Relaxed point defects in PrIrH6 (R-3m)

Each is one defect in a periodic cell, named by the atoms that it adds and removes. Nearby atoms may have rearranged, and its site needn't be the most stable one. Unless it was free, the lattice is the bulk crystal's, which may come from another functional.

Ca in place of one Pr atom (CaH72Ir12Pr11, charge +1), loosely relaxed in r2SCAN:
96
Lattice="0 -5.3345 7.9346 -9.2396 -2.6673 3.9673 2.3099 -6.6681 -7.9346" pbc="T T T"
Ir -0.037 -8.017 -5.915
H 1.369 -5.268 -5.748
H -1.27 -7.308 -5.067
H 1.104 -7.314 -4.934
Pr -2.37 -9.323 -3.9
Pr -0.136 -5.41 -3.788
H 1.008 -3.242 -3.357
H -4.714 -9.38 -2.978
H -1.143 -7.412 -2.861
H -3.548 -7.355 -2.849
H -2.412 -5.274 -2.821
H 0.068 -9.191 -2.716
H 1.072 -7.519 -2.697
Ir 0.023 -2.708 -2.081
Ir -4.608 -10.679 -1.965
Ir -2.335 -6.684 -1.953
Ir 0 -10.657 -1.946
H -6.076 -8.049 -1.781
H -5.288 -6.343 -1.835
H 0.19 -4.181 -1.363
H -3.365 -9.916 -1.185
H 1.113 -5.858 -1.179
H -1.266 -10.007 -1.082
H -2.343 -8.084 -1.076
H -5.738 -9.949 -1
H -3.51 -6.022 -1.014
H -1.15 -5.949 -1.045
H 1.079 -10.125 -0.781
H -0.9 -2.197 -0.831
Pr -0.046 -7.976 -0.2
Ca 0.017 -0.175 -0.151
Pr -2.358 -3.976 0.022
Pr -4.503 -8.084 0.255
H -5.671 -5.897 0.574
H -6.969 -8.186 0.767
H -3.374 -10.075 1.004
H -0.051 -3.993 0.97
H 0.071 -11.99 1.084
H -2.188 -7.94 1.121
H -1.21 -6.07 1.115
H -3.325 -5.973 1.118
H -3.515 -2.009 1.051
H -1.112 -2.026 1.145
H -5.744 -10.156 1.171
H -0.995 -9.998 1.189
H -4.586 -3.846 1.15
H -4.774 -11.792 1.403
Ir -4.672 -5.346 1.863
Ir -6.934 -9.34 1.978
Ir -2.267 -9.335 2.005
Ir -0.009 -5.33 1.964
Ir -4.629 -13.286 2.079
H 0.83 -8.721 2.221
H -4.762 -6.799 2.649
H -7.881 -4.762 2.643
H -5.705 -8.49 2.697
H -5.975 -4.75 2.681
H -3.52 -8.604 2.828
H -6.843 -2.805 2.759
H -3.313 -12.663 2.857
H -2.283 -10.735 2.889
H 0.034 -6.669 2.93
H -1.221 -4.64 2.867
H -2.409 -2.75 2.922
H -1.145 -8.655 2.995
H -3.711 -4.788 3.068
H -6.895 -10.508 3.165
H -5.622 -12.809 3.335
Pr -4.552 -10.613 3.839
Pr -0.027 -2.639 3.793
Pr -2.279 -6.649 4.007
Pr -6.933 -6.675 4.116
H -6.938 -12.165 4.588
H -3.37 -4.58 4.86
H -8.083 -8.734 5.012
H -5.773 -8.699 4.968
H -3.382 -8.703 5.036
H -4.575 -6.617 4.954
H -5.753 -4.708 5.01
H -1.059 -4.586 5.099
H -1.365 -8.671 5.197
H -0.132 -6.514 5.203
H -8.186 -4.732 5.168
H -6.712 -10.366 5.891
Ir -4.598 -7.991 5.903
Ir -6.887 -11.975 6.121
H -2.318 -5.485 6.706
H -8.015 -7.26 6.785
H -5.807 -7.284 6.793
H -3.406 -7.313 6.831
H -4.656 -9.34 6.853
H -6.852 -5.326 6.995
Pr -4.52 -5.323 7.917
Pr -6.989 -9.105 8.201
H -5.909 -7.083 8.811
H -8.289 -7.179 9.223

Ca in place of one Pr atom (CaH72Ir12Pr11, atomic moments summing to 0.6 μB), loosely relaxed in r2SCAN:
96
Lattice="0 -5.3345 7.9346 -9.2396 -2.6673 3.9673 2.3099 -6.6681 -7.9346" pbc="T T T"
Ir -0.022 -8.013 -5.911
H -1.261 -7.285 -5.079
H 1.131 -7.296 -4.952
Pr -2.35 -9.345 -3.927
Pr -0.077 -5.375 -3.845
H 1.002 -3.278 -3.237
H -4.681 -9.356 -2.953
H -3.536 -7.363 -2.854
H -1.144 -7.394 -2.888
H -2.381 -5.283 -2.85
H 0.03 -9.213 -2.75
H 1.075 -7.487 -2.736
Ir -0.016 -10.667 -1.952
Ir -2.323 -6.681 -1.961
Ir 0.003 -2.694 -2.019
H -6.106 -8.061 -1.912
H -5.337 -6.319 -1.77
H -3.377 -9.926 -1.16
H 1.121 -5.874 -1.159
H 0.121 -4.144 -1.238
H -2.333 -8.071 -1.065
H -1.121 -5.974 -1.057
H -5.75 -9.952 -1.021
H -1.247 -10.02 -1.045
H -3.501 -6.018 -1.016
H 1.129 -10.095 -0.896
H -0.953 -2.1 -0.821
Pr -0.003 -8.014 -0.168
Pr -2.242 -11.996 0.032
Pr -2.322 -3.982 -0.046
Pr -4.568 -8.026 0.218
H -6.969 -8.133 0.801
H -5.671 -5.92 0.764
H 0.074 -12.018 1.042
H -3.418 -10.044 1.007
H -0.044 -3.984 1.008
H -5.745 -10.128 1.134
H -2.213 -7.946 1.114
H -1.203 -6.071 1.113
H -3.487 -2.033 1.061
H -1.026 -9.997 1.174
H -3.304 -5.956 1.153
H -4.554 -3.849 1.184
H -1.09 -2.041 1.186
H -4.713 -11.826 1.286
Ir -4.621 -5.327 1.937
Ir -4.611 -13.303 2.016
H 1.314 -10.6 1.969
Ir -6.931 -9.332 1.968
Ir -2.294 -9.337 2.006
Ir -0.002 -5.339 1.974
H 0.801 -8.749 2.287
H -5.699 -8.508 2.714
H -4.69 -6.769 2.747
H -7.908 -4.733 2.706
H -6.862 -2.796 2.747
H -3.54 -8.625 2.845
H -5.909 -4.718 2.781
H -3.335 -12.669 2.854
H -2.312 -10.735 2.895
H 0.03 -6.686 2.931
H -1.206 -4.652 2.886
H -1.173 -8.661 3.01
H -3.571 -4.715 3.045
H -2.386 -2.716 2.961
H -6.892 -10.549 3.099
H -5.678 -12.767 3.161
Pr -0.016 -2.648 3.802
Pr -4.595 -10.657 3.869
Pr -2.3 -6.637 4.008
Pr -6.937 -6.676 4.118
H -6.925 -11.991 4.443
H -8.076 -8.735 5.016
H -5.783 -8.714 4.977
H -3.398 -8.711 5.029
H -4.592 -6.628 4.984
H -5.742 -4.709 5.017
H -3.466 -4.638 4.965
H -8.169 -4.708 5.121
H -1.092 -4.606 5.069
H -1.364 -8.666 5.222
H -0.113 -6.537 5.185
H -6.789 -10.374 5.933
Ir -4.61 -8.006 5.914
Ir -6.915 -4.013 5.962
Ir -6.926 -11.992 6.056
H -2.312 -5.468 6.747
H -8.012 -7.297 6.815
H -5.825 -7.309 6.795
H -3.429 -7.31 6.845
H -4.662 -9.359 6.867
H -6.862 -5.357 6.947
Ca 0.018 -5.421 7.837
Pr -6.97 -9.233 8.191
H -5.846 -7.192 8.817
H -8.227 -7.226 9.113
